Relaxed surfaces of K2SnS3 (P-1)

Miller indices refer to the conventional cell with roughly a = 6.7 Å, b = 7.4 Å, c = 8.2 Å, alpha = 75.5°, beta = 73.8°, gamma = 67.3°. A slab's termination, or an adsorbate's site, needn't be the most stable one. Unless it was free, the lattice is the bulk crystal's, which may come from another functional.

A (101) slab (8 K, 12 S and 4 Sn atoms), relaxed in PBEsol:
24
Lattice="7.3963 0 0 -0.5534 9.0156 0 0 0 24.4251" pbc="T T F"
K 5.136 0.717 7.975
S 1.401 2.051 7.98
S 2.425 7.367 7.981
K 0.022 5.374 8.533
S 4.887 3.683 9.08
Sn 1.128 8.905 9.154
Sn 2.763 3.018 9.809
S 6.457 8.167 10.013
K 3.961 6.348 10.667
S 3.102 0.864 10.946
S 1.427 4.386 11.177
K 6.467 2.071 11.504
K 0.079 6.771 12.921
S 5.119 4.456 13.248
S 3.444 7.978 13.479
K 2.586 2.494 13.758
S 0.09 0.675 14.412
Sn 3.783 5.824 14.616
S 1.659 5.16 15.345
Sn 4.865 8.953 15.271
K 6.525 3.468 15.893
S 4.121 1.476 16.444
S 5.145 6.791 16.445
K 1.41 8.125 16.45

A (110) slab (8 K, 12 S and 4 Sn atoms), relaxed in PBEsol:
24
Lattice="7.8056 0 0 -0.0202 8.2154 0 0 0 25.3919" pbc="T T F"
K 0.283 7.496 8.112
S 2.501 1.603 8.263
S 3.394 6.008 8.303
K 5.102 3.347 8.976
Sn 3.727 8.21 9.399
S 7.772 4.887 9.837
S 5.953 0.473 10.077
Sn 2.209 5.318 10.362
K 0.749 2.043 11.089
S 2.513 7.533 11.449
S 3.448 3.829 11.684
K 5.876 5.988 12.171
K 4.683 1.251 13.221
S 7.111 3.41 13.707
S 0.22 7.921 13.943
K 2.004 5.196 14.303
Sn 0.544 1.921 15.03
S 4.605 6.766 15.315
S 2.787 2.352 15.555
Sn 6.811 7.245 15.993
K 5.457 3.892 16.415
S 7.165 1.231 17.089
S 0.252 5.637 17.129
K 2.45 7.959 17.28

A (001) slab (8 K, 12 S and 4 Sn atoms), relaxed in PBEsol:
24
Lattice="6.6302 0 0 2.8459 6.8268 0 0 0 30.1111" pbc="T T F"
S 5.002 1.531 7.742
K 1.594 1.938 8.04
S 8.093 4.574 9.535
Sn 4.911 0.062 9.553
K 4.685 4.046 9.854
S 2.731 0.395 10.699
S 6.215 1.108 11.421
Sn 4.065 1.326 12.582
K 7.222 4.008 12.709
S 3.786 3.632 12.919
K 3.558 6.529 14.125
S 6.794 6.707 14.428
S 7.186 2.57 15.683
K 3.792 2.748 15.986
S 3.564 5.646 17.192
K 6.759 5.27 17.402
Sn 7.069 1.124 17.529
S 4.92 1.343 18.69
S 1.773 2.056 19.412
K 2.665 5.232 20.257
Sn 6.224 2.389 20.558
S 5.888 4.704 20.576
K 2.911 0.513 22.071
S 6.133 0.919 22.369

A (010) slab (8 K, 12 S and 4 Sn atoms), relaxed in PBEsol:
24
Lattice="6.6302 0 0 -2.2523 7.9007 0 0 0 28.5598" pbc="T T F"
K 2.399 4.935 8.136
S -0.855 5.079 8.189
K 1.282 0.046 9.49
S 2.248 7.531 9.693
Sn -1.178 4.455 10.426
S 3.301 3.254 10.637
S 0.176 2.514 11.178
Sn 4.669 1.3 11.322
S -1.115 6.077 12.131
K 2.115 5.702 12.37
S 4.389 0.775 13.592
K 1.133 0.87 14.022
K 5.152 3.854 14.538
S 1.897 3.949 14.968
K 1.918 6.923 16.19
S -1.482 6.548 16.429
Sn 1.616 3.424 17.237
S -0.521 2.21 17.382
S 2.985 1.47 17.923
Sn 0.833 0.269 18.134
S 1.785 5.094 18.866
K 5.004 4.678 19.07
S -1.742 7.546 20.371
K 1.634 7.689 20.424

A (211) slab (16 K, 24 S and 8 Sn atoms), relaxed in PBEsol:
48
Lattice="9.6253 0 0 -1.7375 11.1842 0 0 0 28.9854" pbc="T T F"
S 6.349 4.254 7.712
S 5.802 0.59 9.399
Sn 7.021 2.6 9.392
Sn 5.351 5.542 9.543
K -0.4 5.752 9.492
S -0.259 2.539 9.634
S 3 5.628 9.634
K 3.547 8.749 9.687
K 7.041 10.625 9.74
K 3.022 2.401 9.757
S 6.516 7.57 9.802
S 0.429 10.01 10.922
S 6.065 3.896 11.276
S 0.069 6.37 12.63
K 5.347 0.718 12.7
Sn 1.204 8.417 12.686
Sn 1.263 0.14 12.833
K 8.972 3.316 12.809
S 3.541 8.565 12.837
S 8.544 0.075 12.894
K 3.133 5.292 12.881
S 2.423 2.17 12.986
K 6.778 7.946 13.005
S 6.006 4.868 14.437
S 0.246 9.695 14.549
S 5.567 1.209 15.999
K -0.525 6.617 15.981
S 9.071 3.304 16.092
S 2.711 5.998 16.148
K 3.12 9.271 16.104
K 8.643 0.063 16.176
Sn 6.727 3.239 16.153
K 2.643 2.661 16.286
Sn 5.048 6.146 16.299
S 6.184 8.193 16.356
S 0.188 10.667 17.709
S 5.823 4.553 18.063
K 4.968 0.978 19.229
K 8.837 3.938 19.245
S -0.263 6.993 19.184
K 2.705 5.814 19.299
S 8.249 0.84 19.351
S 3.252 8.935 19.351
Sn 0.901 9.021 19.442
K 6.652 8.811 19.494
Sn 0.969 0.779 19.594
S 2.187 2.789 19.586
S -0.097 10.309 21.273

A (100) slab (8 K, 12 S and 4 Sn atoms), relaxed in PBEsol:
24
Lattice="7.3963 0 0 1.9977 7.9689 0 0 0 26.3834" pbc="T T F"
K 2.14 0.917 8.042
S 4.749 5.828 8.119
S 1.222 3.939 8.774
Sn 2.709 5.894 9.239
S 8.865 7.887 9.411
K 5.538 2.964 9.595
S 3.15 1.319 11.036
K 6.465 6.349 10.984
Sn 1.772 3.228 11.073
S 3.245 5.132 11.547
S 7.179 3.283 12.309
K 0.528 0.132 12.578
K 4.574 2.337 13.805
S 7.317 7.154 14.074
S 3.855 5.306 14.836
S 1.952 1.15 15.347
Sn 5.328 7.209 15.311
K 8.032 4.089 15.399
K 8.958 7.474 16.789
S 5.632 2.551 16.972
Sn 4.391 4.544 17.144
S 5.878 6.499 17.609
K 2.962 1.551 18.342
S 2.351 4.609 18.264

A (111) slab (8 K, 12 S and 4 Sn atoms), relaxed in PBEsol:
24
Lattice="7.8056 0 0 3.1943 8.4489 0 0 0 25.4641" pbc="T T F"
K 8.321 1.737 8.021
S 3.762 6.498 8.389
S 7.922 4.778 8.454
S 3.316 2.533 9.247
Sn 2.311 4.667 9.247
K 7.732 7.839 9.281
S 7.058 0.888 10.727
Sn 3.737 7.36 10.694
K 5.826 3.987 10.908
S 2.434 5.503 11.605
S 5.852 7.275 11.711
K 1.978 1.97 12.201
K 8.52 7.836 13.263
S 4.646 2.53 13.753
S 8.064 4.302 13.859
K 4.672 5.818 14.556
S 0.246 0.469 14.738
Sn 6.761 2.445 14.77
K 2.766 1.966 16.183
Sn 8.187 5.138 16.217
S 7.183 7.272 16.217
S 2.577 5.027 17.01
S 6.736 3.307 17.076
K 9.983 8.068 17.443

A (210) slab (16 K, 24 S and 8 Sn atoms), relaxed in PBEsol:
48
Lattice="8.2154 0 0 -1.7794 13.5698 0 0 0 28.8428" pbc="T T F"
K -0.56 12.495 8.045
S 3.969 0.632 8.097
S 7.76 1.511 8.418
S 4.878 11.171 8.781
Sn 4.401 13.443 8.965
K 5.49 3.581 9.064
Sn 3.342 0.933 10.454
K 2.336 10.569 10.713
S 2.928 3.199 10.86
K 1.533 5.901 11.1
S 4.196 7.732 11.102
S 0.066 12.834 11.161
S 5.525 0.226 11.353
S -0.14 8.613 11.405
K 0.072 1.948 11.64
S 6.853 4.749 11.672
Sn 6.426 7.043 11.941
K 5.875 11.003 11.97
Sn 3.592 8.005 13.493
K 4.181 3.903 13.686
S 3.171 10.287 13.803
K 1.573 13.027 14.102
S 2.093 6.365 14.244
S 5.816 7.303 14.318
S 6.054 1.224 14.525
S 1.561 2.162 14.599
K 0.303 9.07 14.741
S -1.296 11.81 15.04
K -0.527 4.624 15.157
Sn 0.062 0.523 15.35
Sn 5.444 1.484 16.902
K 4.216 11.094 16.872
S 5.017 3.779 17.171
K 3.583 6.579 17.203
S 2.015 13.483 17.437
S 6.345 8.301 17.49
S 7.674 0.795 17.741
K 2.121 2.627 17.743
S 1.809 9.263 17.681
S 0.726 5.328 17.983
K -0.461 11.528 18.129
Sn 0.313 7.594 18.389
K 6.38 4.946 19.779
Sn 5.69 8.654 19.878
S 5.212 10.926 20.062
S 4.11 7.016 20.425
S -0.315 7.895 20.746
K 2.435 9.602 20.798
